Relaxed structures from a DFT study of the CsCl-type RuAl(110) / 12.7 C atoms per nm² / CsCl-type RuAl(110) junction

They can include metastable forms and reference structures, such as a clean host or a free molecule. Learned potentials proposed many of the starting structures, and made any amorphous part.

The stack (Al52C8Ru52), relaxed in r2SCAN under constraints:
112
Lattice="7.3069 0 0 2.4356 8.6113 0 0 0 35" pbc="T T F"
Ru 3.653 0 6.5
Al 6.089 0.861 6.5
Ru 1.218 1.722 6.5
Al 3.653 2.583 6.5
Ru 6.089 3.445 6.5
Al 1.218 4.306 6.5
Ru 3.653 5.167 6.5
Al 6.089 6.028 6.5
Ru 8.525 6.889 6.5
Al 3.653 7.75 6.5
Ru 0 0 8.609
Al 2.436 0.861 8.609
Ru 4.871 1.722 8.609
Al 7.307 2.583 8.609
Ru 2.436 3.445 8.609
Al 4.871 4.306 8.609
Ru 7.307 5.167 8.609
Al 2.436 6.028 8.609
Ru 4.871 6.889 8.609
Al 7.307 7.75 8.609
Ru 3.654 0.003 10.7
Al 6.09 0.862 10.71
Ru 1.218 1.726 10.706
Al 3.652 2.583 10.719
Ru 6.085 3.441 10.705
Al 1.219 4.305 10.707
Ru 3.656 5.161 10.708
Al 6.085 6.028 10.707
Ru 8.525 6.891 10.7
Al 3.655 7.748 10.711
Ru 7.296 0.013 12.826
Al 2.436 0.861 12.805
Ru 4.854 1.69 12.841
Al 7.296 2.592 12.792
Ru 2.442 3.465 12.84
Al 4.872 4.307 12.82
Ru 7.325 5.167 12.812
Al 2.465 6.026 12.79
Ru 4.876 6.891 12.837
Al 7.29 7.75 12.786
Al 3.707 2.652 14.846
Al 6.154 0.88 14.912
Al 8.468 4.281 14.896
Al 6.114 5.934 14.856
Al 3.604 7.796 14.853
Ru 1.291 1.713 15.003
Ru 6.092 3.417 14.967
Ru 8.51 6.886 14.979
Ru 3.658 5.304 15.091
Ru 6.043 8.478 15.089
C 2.681 1.266 16.353
C 2.046 5.62 16.359
C 4.84 6.848 16.367
C 7.661 8.083 16.358
Ru 4.781 1.588 17.044
Al 7.269 2.586 17.044
Ru 2.485 3.484 17.044
Al 4.975 4.242 17.044
C 2.681 1.266 17.735
C 2.046 5.62 17.729
C 4.84 6.848 17.721
C 7.661 8.083 17.731
Ru 3.658 5.304 18.998
Ru 6.043 8.478 19
Ru 1.291 1.713 19.086
Ru 6.092 3.417 19.122
Ru 8.51 6.886 19.11
Al 6.154 0.88 19.177
Al 3.707 2.652 19.242
Al 8.468 4.281 19.192
Al 6.114 5.934 19.233
Al 3.605 7.796 19.236
Ru 4.854 1.69 21.247
Ru 2.442 3.465 21.248
Ru 7.296 0.013 21.263
Al 2.436 0.861 21.284
Al 7.296 2.592 21.296
Al 4.872 4.307 21.268
Ru 7.325 5.167 21.276
Al 2.465 6.026 21.299
Ru 4.876 6.891 21.251
Al 7.29 7.75 21.302
Ru 3.654 0.003 23.388
Al 6.09 0.862 23.378
Ru 1.219 1.726 23.383
Al 3.652 2.583 23.369
Ru 6.085 3.441 23.384
Al 1.219 4.305 23.381
Ru 3.656 5.161 23.381
Al 6.086 6.028 23.381
Ru 8.525 6.891 23.388
Al 3.655 7.748 23.378
Ru 0 0 25.479
Al 2.436 0.861 25.479
Ru 4.871 1.722 25.479
Al 7.307 2.584 25.479
Ru 2.436 3.445 25.479
Al 4.871 4.306 25.479
Ru 7.307 5.167 25.479
Al 2.436 6.028 25.479
Ru 4.871 6.889 25.479
Al 7.307 7.75 25.479
Ru 3.654 0 27.588
Al 6.089 0.861 27.588
Ru 1.218 1.722 27.588
Al 3.654 2.584 27.588
Ru 6.089 3.445 27.588
Al 1.218 4.306 27.588
Ru 3.654 5.167 27.588
Al 6.089 6.028 27.588
Ru 8.525 6.889 27.588
Al 3.654 7.75 27.588

The stack (Al53C8Ru53), relaxed in r2SCAN under constraints:
114
Lattice="7.3069 0 0 2.4356 8.6113 0 0 0 35" pbc="T T F"
Ru 3.653 0 6.5
Al 6.089 0.861 6.5
Ru 1.218 1.722 6.5
Al 3.653 2.583 6.5
Ru 6.089 3.445 6.5
Al 1.218 4.306 6.5
Ru 3.653 5.167 6.5
Al 6.089 6.028 6.5
Ru 8.525 6.889 6.5
Al 3.653 7.75 6.5
Ru 0 0 8.609
Al 2.436 0.861 8.609
Ru 4.871 1.722 8.609
Al 7.307 2.583 8.609
Ru 2.436 3.445 8.609
Al 4.871 4.306 8.609
Ru 7.307 5.167 8.609
Al 2.436 6.028 8.609
Ru 4.871 6.889 8.609
Al 7.307 7.75 8.609
Ru 3.647 0.007 10.713
Al 6.088 0.858 10.711
Ru 1.219 1.723 10.713
Al 3.652 2.587 10.717
Ru 6.092 3.44 10.714
Al 1.228 4.297 10.698
Ru 3.657 5.165 10.7
Al 6.086 6.032 10.71
Ru 8.521 6.885 10.7
Al 3.646 7.754 10.697
Al 2.425 0.871 12.835
Ru 4.865 1.716 12.849
Al 7.32 2.569 12.815
Al 4.872 4.307 12.799
Ru 7.34 5.147 12.803
Al 2.452 6.022 12.788
Ru 4.843 6.906 12.825
Al 7.293 7.754 12.793
Ru 9.728 8.601 12.826
Ru 2.451 3.469 12.854
Al 6.129 6.034 14.691
Al 3.592 2.496 14.842
Al 6.115 0.921 14.864
Al 8.482 4.282 14.903
Al 3.637 7.833 14.904
Ru 1.207 1.741 15.002
Ru 8.562 6.868 15.035
Ru 6.03 3.524 15.056
Ru 3.681 5.262 15.097
Ru 6.118 8.482 15.105
C 4.512 3.791 16.383
C 2.095 5.641 16.409
C 5.09 6.872 16.41
C 7.655 8.048 16.406
Ru 7.129 0.088 17.099
Al 2.357 0.899 17.099
Ru 4.799 1.77 17.099
Al 7.372 2.552 17.099
Ru 2.493 3.544 17.099
Al 6.191 5.005 17.099
C 4.512 3.792 17.815
C 2.095 5.641 17.789
C 5.086 6.874 17.79
C 7.654 8.048 17.792
Ru 6.03 3.524 19.142
Ru 3.681 5.263 19.101
Ru 6.117 8.482 19.093
Ru 1.207 1.742 19.197
Ru 8.562 6.868 19.163
Al 6.115 0.922 19.335
Al 8.482 4.282 19.296
Al 3.637 7.834 19.294
Al 3.592 2.497 19.356
Al 6.13 6.034 19.508
Ru 4.865 1.716 21.349
Ru 2.452 3.47 21.344
Al 2.426 0.872 21.364
Al 7.32 2.569 21.383
Al 4.872 4.308 21.399
Ru 7.34 5.147 21.396
Al 2.452 6.023 21.41
Ru 4.843 6.906 21.374
Al 7.293 7.755 21.406
Ru 9.728 8.602 21.373
Ru 3.647 0.007 23.485
Al 6.088 0.859 23.488
Ru 1.219 1.723 23.486
Al 3.653 2.587 23.482
Ru 6.092 3.44 23.485
Al 1.228 4.297 23.5
Ru 3.657 5.166 23.499
Al 6.086 6.032 23.489
Ru 8.521 6.886 23.499
Al 3.646 7.754 23.501
Ru 0 0 25.589
Al 2.436 0.862 25.589
Ru 4.871 1.723 25.589
Al 7.307 2.584 25.589
Ru 2.436 3.445 25.589
Al 4.871 4.306 25.589
Ru 7.307 5.167 25.589
Al 2.436 6.028 25.589
Ru 4.871 6.889 25.589
Al 7.307 7.751 25.589
Ru 3.654 0 27.698
Al 6.089 0.862 27.698
Ru 1.218 1.723 27.698
Al 3.654 2.584 27.698
Ru 6.089 3.445 27.698
Al 1.218 4.306 27.698
Ru 3.654 5.167 27.698
Al 6.089 6.028 27.698
Ru 8.525 6.889 27.698
Al 3.654 7.751 27.698

The stack (Al53C8Ru53), relaxed in r2SCAN under constraints:
114
Lattice="7.3069 0 0 2.4356 8.6113 0 0 0 35" pbc="T T F"
Ru 3.653 0 6.5
Al 6.089 0.861 6.5
Ru 1.218 1.722 6.5
Al 3.653 2.583 6.5
Ru 6.089 3.445 6.5
Al 1.218 4.306 6.5
Ru 3.653 5.167 6.5
Al 6.089 6.028 6.5
Ru 8.525 6.889 6.5
Al 3.653 7.75 6.5
Ru 0 0 8.609
Al 2.436 0.861 8.609
Ru 4.871 1.722 8.609
Al 7.307 2.583 8.609
Ru 2.436 3.445 8.609
Al 4.871 4.306 8.609
Ru 7.307 5.167 8.609
Al 2.436 6.028 8.609
Ru 4.871 6.889 8.609
Al 7.307 7.75 8.609
Ru 3.647 0.002 10.715
Al 6.085 0.86 10.708
Ru 1.218 1.724 10.715
Al 3.66 2.579 10.706
Ru 6.094 3.44 10.712
Al 1.22 4.303 10.706
Ru 3.654 5.164 10.703
Al 6.087 6.029 10.709
Ru 8.521 6.888 10.701
Al 3.648 7.753 10.703
Al 2.427 0.865 12.825
Al 7.317 2.578 12.815
Ru 2.473 3.457 12.825
Al 4.893 4.302 12.803
Ru 7.324 5.162 12.823
Al 2.436 6.028 12.788
Ru 4.848 6.893 12.831
Al 7.285 7.753 12.799
Ru 9.712 8.602 12.825
Ru 4.87 1.718 12.855
Al 1.23 4.227 14.806
Al 6.083 6.037 14.779
Al 6.123 0.934 14.864
Al 3.615 2.527 14.856
Al 3.625 7.826 14.851
Ru 1.22 1.722 14.993
Ru 6.065 3.551 15.09
Ru 3.668 5.248 15.082
Ru 8.512 6.838 15.075
Ru 6.106 8.518 15.089
C 4.587 3.9 16.401
C 2.166 5.653 16.401
C 4.972 7.086 16.418
C 7.635 8.135 16.4
Ru 7.166 0.028 17.096
Al 2.383 0.903 17.096
Ru 4.834 1.785 17.096
Al 7.38 2.492 17.096
Ru 2.476 3.547 17.096
Al 7.33 5.142 17.096
C 4.587 3.9 17.791
C 2.167 5.653 17.791
C 4.972 7.085 17.775
C 7.635 8.135 17.792
Ru 6.065 3.552 19.102
Ru 3.668 5.249 19.11
Ru 8.512 6.838 19.118
Ru 6.107 8.518 19.104
Ru 1.221 1.723 19.199
Al 6.123 0.934 19.328
Al 3.615 2.528 19.336
Al 3.625 7.826 19.341
Al 1.23 4.227 19.386
Al 6.083 6.037 19.413
Ru 4.87 1.719 21.337
Al 2.427 0.865 21.367
Al 7.318 2.579 21.377
Ru 2.473 3.458 21.367
Al 4.893 4.302 21.389
Ru 7.324 5.162 21.369
Al 2.437 6.028 21.404
Ru 4.848 6.893 21.362
Al 7.286 7.753 21.393
Ru 9.713 8.602 21.368
Ru 3.648 0.003 23.478
Al 6.085 0.861 23.484
Ru 1.219 1.724 23.477
Al 3.661 2.579 23.486
Ru 6.094 3.44 23.48
Al 1.22 4.303 23.486
Ru 3.655 5.165 23.49
Al 6.088 6.029 23.483
Ru 8.522 6.888 23.492
Al 3.649 7.753 23.489
Ru 0 0 25.583
Al 2.436 0.861 25.583
Ru 4.872 1.723 25.583
Al 7.307 2.584 25.583
Ru 2.436 3.445 25.583
Al 4.872 4.306 25.583
Ru 7.307 5.167 25.583
Al 2.436 6.028 25.583
Ru 4.872 6.889 25.583
Al 7.307 7.75 25.583
Ru 3.654 0 27.692
Al 6.089 0.861 27.692
Ru 1.218 1.723 27.692
Al 3.654 2.584 27.692
Ru 6.089 3.445 27.692
Al 1.218 4.306 27.692
Ru 3.654 5.167 27.692
Al 6.089 6.028 27.692
Ru 8.525 6.889 27.692
Al 3.654 7.75 27.692

The stack (Al53C8Ru53), relaxed in r2SCAN under constraints:
114
Lattice="7.3069 0 0 2.4356 8.6113 0 0 0 35" pbc="T T F"
Ru 3.653 0 6.5
Al 6.089 0.861 6.5
Ru 1.218 1.722 6.5
Al 3.653 2.583 6.5
Ru 6.089 3.445 6.5
Al 1.218 4.306 6.5
Ru 3.653 5.167 6.5
Al 6.089 6.028 6.5
Ru 8.525 6.889 6.5
Al 3.653 7.75 6.5
Ru 0 0 8.609
Al 2.436 0.861 8.609
Ru 4.871 1.722 8.609
Al 7.307 2.583 8.609
Ru 2.436 3.445 8.609
Al 4.871 4.306 8.609
Ru 7.307 5.167 8.609
Al 2.436 6.028 8.609
Ru 4.871 6.889 8.609
Al 7.307 7.75 8.609
Ru 3.654 0 10.703
Al 6.09 0.859 10.71
Ru 1.212 1.722 10.71
Al 3.644 2.587 10.703
Ru 6.087 3.443 10.709
Al 1.225 4.299 10.699
Ru 3.654 5.162 10.715
Al 6.085 6.027 10.705
Ru 8.524 6.885 10.704
Al 3.652 7.746 10.709
Al 2.409 0.87 12.801
Ru 4.834 1.715 12.811
Al 7.291 2.58 12.81
Al 4.879 4.303 12.822
Ru 7.346 5.166 12.803
Al 2.458 6.029 12.818
Ru 4.885 6.894 12.827
Al 7.312 7.744 12.799
Ru 9.732 8.609 12.833
Ru 2.435 3.452 12.852
Al 6.068 0.935 14.798
Al 6.165 5.915 14.796
Al 3.641 7.765 14.842
Al 3.687 2.65 14.862
Al 8.482 4.236 14.873
Ru 6.089 3.428 14.989
Ru 6.074 8.582 15.032
Ru 1.229 1.643 15.069
Ru 3.646 5.244 15.08
Ru 8.538 6.95 15.119
C 4.854 6.812 16.151
C 2.693 1.269 16.394
C 2.122 5.576 16.416
C 7.489 8.158 16.494
Ru 4.819 1.56 17.077
Al 7.207 2.617 17.096
Ru 2.438 3.356 17.103
Al 4.901 4.243 17.112
Ru 7.378 5.154 17.135
C 5.788 6.557 17.132
Al 9.548 8.571 17.12
C 6.925 7.379 17.599
C 2.705 1.196 17.783
C 2.128 5.603 17.811
Ru 1.186 1.54 19.092
Ru 8.433 6.875 19.094
Ru 6.038 8.52 19.133
Ru 6.017 3.363 19.212
Ru 3.499 5.119 19.189
Al 3.626 2.554 19.338
Al 8.406 4.153 19.349
Al 5.987 0.858 19.394
Al 5.979 5.866 19.386
Al 3.568 7.661 19.441
Al 2.328 0.78 21.396
Ru 4.756 1.633 21.4
Al 7.219 2.496 21.385
Ru 2.349 3.355 21.371
Al 4.807 4.209 21.406
Ru 7.243 5.081 21.398
Al 2.352 5.953 21.396
Ru 4.804 6.799 21.378
Al 7.226 7.661 21.406
Ru 9.636 8.534 21.384
Al 6 0.776 23.507
Ru 1.13 1.64 23.496
Al 3.562 2.5 23.504
Ru 6.005 3.355 23.5
Al 8.446 4.215 23.503
Ru 3.567 5.08 23.495
Al 6 5.94 23.505
Ru 8.436 6.799 23.503
Al 3.566 7.665 23.496
Ru 6.001 8.524 23.504
Al 2.349 0.774 25.598
Ru 4.785 1.635 25.598
Al 7.22 2.497 25.598
Ru 2.349 3.358 25.598
Al 4.785 4.219 25.598
Ru 7.22 5.08 25.598
Al 2.349 5.941 25.598
Ru 4.785 6.802 25.598
Al 7.22 7.663 25.598
Ru 9.656 8.525 25.598
Al 6.002 0.774 27.707
Ru 1.131 1.635 27.707
Al 3.567 2.497 27.707
Ru 6.002 3.358 27.707
Al 8.438 4.219 27.707
Ru 3.567 5.08 27.707
Al 6.002 5.941 27.707
Ru 8.438 6.802 27.707
Al 3.567 7.663 27.707
Ru 6.002 8.525 27.707

The stack (Al53C8Ru53), relaxed in r2SCAN under constraints:
114
Lattice="7.3069 0 0 2.4356 8.6113 0 0 0 35" pbc="T T F"
Ru 3.653 0 6.5
Al 6.089 0.861 6.5
Ru 1.218 1.722 6.5
Al 3.653 2.583 6.5
Ru 6.089 3.445 6.5
Al 1.218 4.306 6.5
Ru 3.653 5.167 6.5
Al 6.089 6.028 6.5
Ru 8.525 6.889 6.5
Al 3.653 7.75 6.5
Ru 0 0 8.609
Al 2.436 0.861 8.609
Ru 4.871 1.722 8.609
Al 7.307 2.583 8.609
Ru 2.436 3.445 8.609
Al 4.871 4.306 8.609
Ru 7.307 5.167 8.609
Al 2.436 6.028 8.609
Ru 4.871 6.889 8.609
Al 7.307 7.75 8.609
Ru 3.653 0.005 10.709
Al 6.083 0.866 10.697
Ru 1.217 1.724 10.714
Al 3.661 2.578 10.705
Ru 6.091 3.444 10.713
Al 1.217 4.307 10.709
Ru 3.655 5.159 10.711
Al 6.089 6.028 10.707
Ru 8.523 6.891 10.702
Al 3.652 7.748 10.701
Ru 7.27 0.01 12.807
Al 2.429 0.862 12.818
Ru 4.871 1.712 12.844
Al 7.307 2.594 12.824
Ru 2.47 3.446 12.822
Al 4.894 4.301 12.831
Ru 7.323 5.168 12.827
Al 2.44 6.025 12.8
Ru 4.863 6.889 12.812
Al 7.289 7.745 12.805
Al 1.236 4.21 14.8
Al 6.06 6.003 14.84
Al 3.551 7.808 14.788
Al 6.14 0.922 14.885
Al 3.705 2.616 14.864
Ru 1.273 1.683 15.029
Ru 6.092 8.534 15.038
Ru 6.118 3.498 15.064
Ru 3.652 5.27 15.086
Ru 8.485 6.805 15.081
C 4.839 6.965 16.189
C 2.163 5.541 16.415
C 7.624 8.106 16.394
C 2.702 1.299 16.492
Ru 4.734 1.596 17.069
Al 7.24 2.443 17.097
Ru 2.39 3.405 17.06
Al 4.799 4.19 17.112
Al 7.383 5.175 17.09
Ru 9.613 8.537 17.162
C 4.319 7.689 17.271
C 2.143 0.483 17.56
C 2.138 5.518 17.81
C 7.564 8.064 17.785
Ru 1.233 1.524 19.114
Ru 6.034 3.384 19.141
Ru 8.374 6.694 19.106
Ru 6.023 8.458 19.094
Ru 3.493 5.042 19.198
Al 6.058 0.82 19.321
Al 3.618 2.479 19.289
Al 3.538 7.565 19.327
Al 1.145 4.046 19.377
Al 5.943 5.873 19.414
Ru 4.772 1.551 21.336
Ru 9.634 8.451 21.345
Al 2.335 0.707 21.356
Al 7.21 2.431 21.367
Ru 2.361 3.265 21.382
Al 4.814 4.136 21.393
Ru 7.239 5.012 21.37
Al 2.339 5.872 21.4
Ru 4.757 6.74 21.365
Al 7.199 7.594 21.382
Al 5.994 0.704 23.469
Ru 1.125 1.561 23.474
Al 3.571 2.416 23.482
Ru 6.003 3.277 23.48
Al 8.436 4.144 23.484
Ru 3.562 5.007 23.482
Al 5.998 5.865 23.476
Ru 8.431 6.736 23.485
Al 3.555 7.597 23.481
Ru 5.995 8.451 23.475
Al 2.345 0.702 25.576
Ru 4.78 1.563 25.576
Al 7.216 2.424 25.576
Ru 2.345 3.285 25.576
Al 4.78 4.146 25.576
Ru 7.216 5.007 25.576
Al 2.345 5.868 25.576
Ru 4.78 6.73 25.576
Al 7.216 7.591 25.576
Ru 9.652 8.452 25.576
Al 5.998 0.702 27.686
Ru 1.127 1.563 27.686
Al 3.562 2.424 27.686
Ru 5.998 3.285 27.686
Al 8.434 4.146 27.686
Ru 3.562 5.007 27.686
Al 5.998 5.868 27.686
Ru 8.434 6.73 27.686
Al 3.562 7.591 27.686
Ru 5.998 8.452 27.686

The stack (Al53C8Ru53), relaxed in r2SCAN under constraints:
114
Lattice="7.3069 0 0 2.4356 8.6113 0 0 0 35" pbc="T T F"
Ru 3.653 0 6.5
Al 6.089 0.861 6.5
Ru 1.218 1.722 6.5
Al 3.653 2.583 6.5
Ru 6.089 3.445 6.5
Al 1.218 4.306 6.5
Ru 3.653 5.167 6.5
Al 6.089 6.028 6.5
Ru 8.525 6.889 6.5
Al 3.653 7.75 6.5
Ru 0 0 8.609
Al 2.436 0.861 8.609
Ru 4.871 1.722 8.609
Al 7.307 2.583 8.609
Ru 2.436 3.445 8.609
Al 4.871 4.306 8.609
Ru 7.307 5.167 8.609
Al 2.436 6.028 8.609
Ru 4.871 6.889 8.609
Al 7.307 7.75 8.609
Ru 3.652 0.003 10.71
Al 6.084 0.864 10.708
Ru 1.217 1.725 10.717
Al 3.663 2.578 10.704
Ru 6.091 3.44 10.713
Al 1.22 4.305 10.703
Ru 3.658 5.164 10.71
Al 6.087 6.029 10.706
Ru 8.523 6.892 10.701
Al 3.65 7.752 10.703
Ru 7.278 0.004 12.827
Al 2.432 0.863 12.815
Al 7.3 2.593 12.816
Ru 2.471 3.445 12.822
Al 4.894 4.303 12.821
Ru 7.323 5.168 12.816
Al 2.442 6.024 12.791
Ru 4.856 6.897 12.831
Al 7.29 7.748 12.793
Ru 4.865 1.708 12.859
Al 1.236 4.213 14.778
Al 6.051 6 14.795
Al 3.587 7.798 14.817
Al 6.13 0.925 14.871
Al 3.719 2.644 14.858
Ru 1.288 1.683 15.046
Ru 6.125 3.51 15.077
Ru 3.632 5.282 15.096
Ru 8.464 6.82 15.072
Ru 6.056 8.531 15.096
C 2.706 1.261 16.402
C 2.124 5.579 16.398
C 4.689 6.912 16.417
C 7.609 8.064 16.404
Ru 4.812 1.629 17.097
Al 7.285 2.421 17.097
Ru 2.424 3.463 17.097
Al 4.839 4.232 17.097
Al 7.401 5.097 17.097
Ru 9.62 8.561 17.097
C 2.706 1.261 17.793
C 2.124 5.579 17.796
C 4.688 6.912 17.777
C 7.609 8.064 17.79
Ru 1.288 1.684 19.148
Ru 6.125 3.511 19.117
Ru 3.632 5.283 19.098
Ru 8.464 6.82 19.123
Ru 6.056 8.531 19.098
Al 6.13 0.925 19.323
Al 3.719 2.645 19.336
Al 1.236 4.213 19.416
Al 6.051 6.001 19.399
Al 3.587 7.798 19.377
Ru 4.866 1.708 21.335
Ru 7.278 0.005 21.367
Al 2.432 0.864 21.379
Al 7.3 2.593 21.378
Ru 2.471 3.445 21.372
Al 4.894 4.304 21.374
Ru 7.323 5.168 21.378
Al 2.442 6.024 21.403
Ru 4.857 6.897 21.364
Al 7.29 7.749 21.401
Ru 3.652 0.004 23.485
Al 6.084 0.864 23.487
Ru 1.217 1.726 23.477
Al 3.663 2.578 23.49
Ru 6.091 3.441 23.481
Al 1.221 4.306 23.491
Ru 3.659 5.164 23.485
Al 6.087 6.029 23.488
Ru 8.524 6.892 23.493
Al 3.651 7.752 23.491
Ru 0 0 25.585
Al 2.436 0.862 25.585
Ru 4.872 1.723 25.585
Al 7.307 2.584 25.585
Ru 2.436 3.445 25.585
Al 4.872 4.306 25.585
Ru 7.307 5.167 25.585
Al 2.436 6.028 25.585
Ru 4.872 6.889 25.585
Al 7.307 7.751 25.585
Ru 3.654 0 27.694
Al 6.089 0.862 27.694
Ru 1.218 1.723 27.694
Al 3.654 2.584 27.694
Ru 6.089 3.445 27.694
Al 1.218 4.306 27.694
Ru 3.654 5.167 27.694
Al 6.089 6.028 27.694
Ru 8.525 6.889 27.694
Al 3.654 7.751 27.694

The stack (Al53C8Ru53), relaxed in r2SCAN under constraints:
114
Lattice="7.3069 0 0 2.4356 8.6113 0 0 0 35" pbc="T T F"
Ru 3.653 0 6.5
Al 6.089 0.861 6.5
Ru 1.218 1.722 6.5
Al 3.653 2.583 6.5
Ru 6.089 3.445 6.5
Al 1.218 4.306 6.5
Ru 3.653 5.167 6.5
Al 6.089 6.028 6.5
Ru 8.525 6.889 6.5
Al 3.653 7.75 6.5
Ru 0 0 8.609
Al 2.436 0.861 8.609
Ru 4.871 1.722 8.609
Al 7.307 2.583 8.609
Ru 2.436 3.445 8.609
Al 4.871 4.306 8.609
Ru 7.307 5.167 8.609
Al 2.436 6.028 8.609
Ru 4.871 6.889 8.609
Al 7.307 7.75 8.609
Ru 3.653 0.003 10.703
Al 6.087 0.864 10.706
Ru 1.213 1.727 10.712
Al 3.647 2.588 10.706
Ru 6.089 3.443 10.716
Al 1.223 4.306 10.708
Ru 3.66 5.165 10.715
Al 6.094 6.025 10.703
Ru 8.528 6.89 10.701
Al 3.655 7.75 10.709
Ru 7.291 0.004 12.824
Al 2.414 0.866 12.803
Ru 4.834 1.71 12.825
Al 7.296 2.588 12.815
Al 4.88 4.302 12.825
Ru 7.337 5.175 12.824
Al 2.457 6.025 12.8
Ru 4.895 6.886 12.831
Al 7.308 7.75 12.789
Ru 2.437 3.449 12.856
Al 6.077 0.94 14.805
Al 6.119 5.953 14.847
Al 3.662 7.74 14.781
Al 3.69 2.638 14.857
Al 8.489 4.233 14.865
Ru 6.085 3.444 14.993
Ru 1.242 1.614 15.092
Ru 3.636 5.258 15.09
Ru 8.539 6.94 15.077
Ru 6.079 8.533 15.081
C 2.72 1.264 16.402
C 2.106 5.639 16.402
C 4.778 6.667 16.421
C 7.578 8.125 16.402
Al 7.281 0.032 17.097
Ru 4.829 1.622 17.098
Al 7.231 2.68 17.097
Ru 2.466 3.385 17.097
Al 4.921 4.26 17.098
Ru 7.438 5.147 17.097
C 2.719 1.263 17.792
C 2.106 5.638 17.794
C 4.778 6.673 17.777
C 7.577 8.125 17.793
Ru 1.241 1.613 19.102
Ru 3.634 5.256 19.107
Ru 8.537 6.938 19.119
Ru 6.076 8.53 19.112
Ru 6.084 3.443 19.202
Al 3.689 2.637 19.338
Al 8.488 4.232 19.33
Al 6.117 5.951 19.348
Al 6.076 0.938 19.389
Al 3.66 7.738 19.414
Ru 2.435 3.447 21.339
Ru 7.289 0.002 21.37
Al 2.412 0.864 21.391
Ru 4.833 1.708 21.369
Al 7.295 2.586 21.379
Al 4.878 4.3 21.37
Ru 7.336 5.173 21.371
Al 2.456 6.023 21.395
Ru 4.893 6.884 21.364
Al 7.306 7.748 21.406
Ru 3.651 0.001 23.492
Al 6.086 0.862 23.488
Ru 1.212 1.725 23.482
Al 3.645 2.586 23.489
Ru 6.088 3.441 23.479
Al 1.221 4.304 23.487
Ru 3.658 5.163 23.48
Al 6.093 6.023 23.492
Ru 8.527 6.888 23.494
Al 3.654 7.748 23.486
Al 2.434 0.859 25.585
Ru 4.87 1.72 25.585
Al 7.306 2.581 25.585
Ru 2.434 3.442 25.585
Al 4.87 4.303 25.585
Ru 7.306 5.164 25.585
Al 2.434 6.026 25.585
Ru 4.87 6.887 25.585
Al 7.306 7.748 25.585
Ru 2.434 8.609 25.585
Al 6.088 0.859 27.695
Ru 1.217 1.72 27.695
Al 3.652 2.581 27.695
Ru 6.088 3.442 27.695
Al 1.217 4.303 27.695
Ru 3.652 5.164 27.695
Al 6.088 6.026 27.695
Ru 8.524 6.887 27.695
Al 3.652 7.748 27.695
Ru 6.088 8.609 27.695

The stack (Al53C8Ru53), relaxed in r2SCAN under constraints:
114
Lattice="7.3069 0 0 2.4356 8.6113 0 0 0 35" pbc="T T F"
Ru 3.653 0 6.5
Al 6.089 0.861 6.5
Ru 1.218 1.722 6.5
Al 3.653 2.583 6.5
Ru 6.089 3.445 6.5
Al 1.218 4.306 6.5
Ru 3.653 5.167 6.5
Al 6.089 6.028 6.5
Ru 8.525 6.889 6.5
Al 3.653 7.75 6.5
Ru 0 0 8.609
Al 2.436 0.861 8.609
Ru 4.871 1.722 8.609
Al 7.307 2.583 8.609
Ru 2.436 3.445 8.609
Al 4.871 4.306 8.609
Ru 7.307 5.167 8.609
Al 2.436 6.028 8.609
Ru 4.871 6.889 8.609
Al 7.307 7.75 8.609
Ru 3.651 0.004 10.698
Al 6.091 0.859 10.716
Ru 1.215 1.722 10.71
Al 3.65 2.587 10.72
Ru 6.088 3.443 10.704
Al 1.228 4.3 10.7
Ru 3.657 5.167 10.71
Al 6.092 6.027 10.701
Ru 8.529 6.886 10.698
Al 3.644 7.757 10.71
Al 2.435 0.868 12.805
Ru 4.867 1.71 12.837
Al 7.298 2.583 12.82
Ru 2.433 3.458 12.832
Al 4.866 4.291 12.812
Ru 7.326 5.161 12.802
Al 2.443 6.032 12.817
Ru 4.869 6.9 12.805
Al 7.308 7.746 12.765
Ru 7.297 0.001 12.862
Al 5.996 5.895 14.747
Al 3.695 7.822 14.845
Al 6.144 0.911 14.907
Al 3.712 2.678 14.891
Al 8.488 4.246 14.91
Ru 1.329 1.707 15.039
Ru 6.105 3.437 14.995
Ru 3.533 5.215 15.029
Ru 6.145 8.601 14.998
Ru 8.455 6.861 15.097
C 6.618 7.033 16.277
C 2.766 1.201 16.386
C 2.448 6.257 16.59
C 3.736 6.846 16.556
Ru 4.817 1.702 17.089
Al 7.275 2.564 17.111
Ru 2.412 3.42 17.147
Al 4.924 4.207 17.106
Ru 7.345 5.205 17.156
Al 8.203 8.076 17.216
C 4.587 6.546 17.64
C 6 6.929 17.566
C 2.793 1.202 17.782
C 2.086 5.468 17.753
Ru 3.711 5.203 19.122
Ru 6.159 8.483 19.098
Ru 1.357 1.618 19.173
Ru 6.165 3.373 19.234
Al 3.773 2.584 19.331
Ru 8.634 6.79 19.26
Al 6.172 0.843 19.363
Al 1.248 4.185 19.353
Al 6.214 5.876 19.437
Al 3.686 7.708 19.405
Al 2.511 0.783 21.369
Ru 4.923 1.645 21.388
Al 7.369 2.51 21.39
Ru 2.511 3.382 21.372
Al 4.933 4.233 21.372
Ru 7.397 5.077 21.449
Al 2.533 5.955 21.411
Ru 4.96 6.815 21.381
Al 7.376 7.684 21.394
Ru 2.498 8.554 21.407
Al 6.158 0.793 23.51
Ru 1.294 1.648 23.5
Al 3.723 2.514 23.501
Ru 6.162 3.374 23.502
Al 1.309 4.224 23.52
Ru 3.733 5.088 23.5
Al 6.155 5.963 23.517
Ru 8.595 6.816 23.506
Al 3.729 7.673 23.505
Ru 6.161 8.543 23.5
Al 2.51 0.789 25.603
Ru 4.945 1.65 25.603
Al 7.381 2.511 25.603
Ru 2.51 3.372 25.603
Al 4.945 4.233 25.603
Ru 7.381 5.094 25.603
Al 2.51 5.955 25.603
Ru 4.945 6.816 25.603
Al 7.381 7.678 25.603
Ru 2.51 8.539 25.603
Al 6.163 0.789 27.713
Ru 1.292 1.65 27.713
Al 3.727 2.511 27.713
Ru 6.163 3.372 27.713
Al 1.292 4.233 27.713
Ru 3.727 5.094 27.713
Al 6.163 5.955 27.713
Ru 8.599 6.816 27.713
Al 3.727 7.678 27.713
Ru 6.163 8.539 27.713
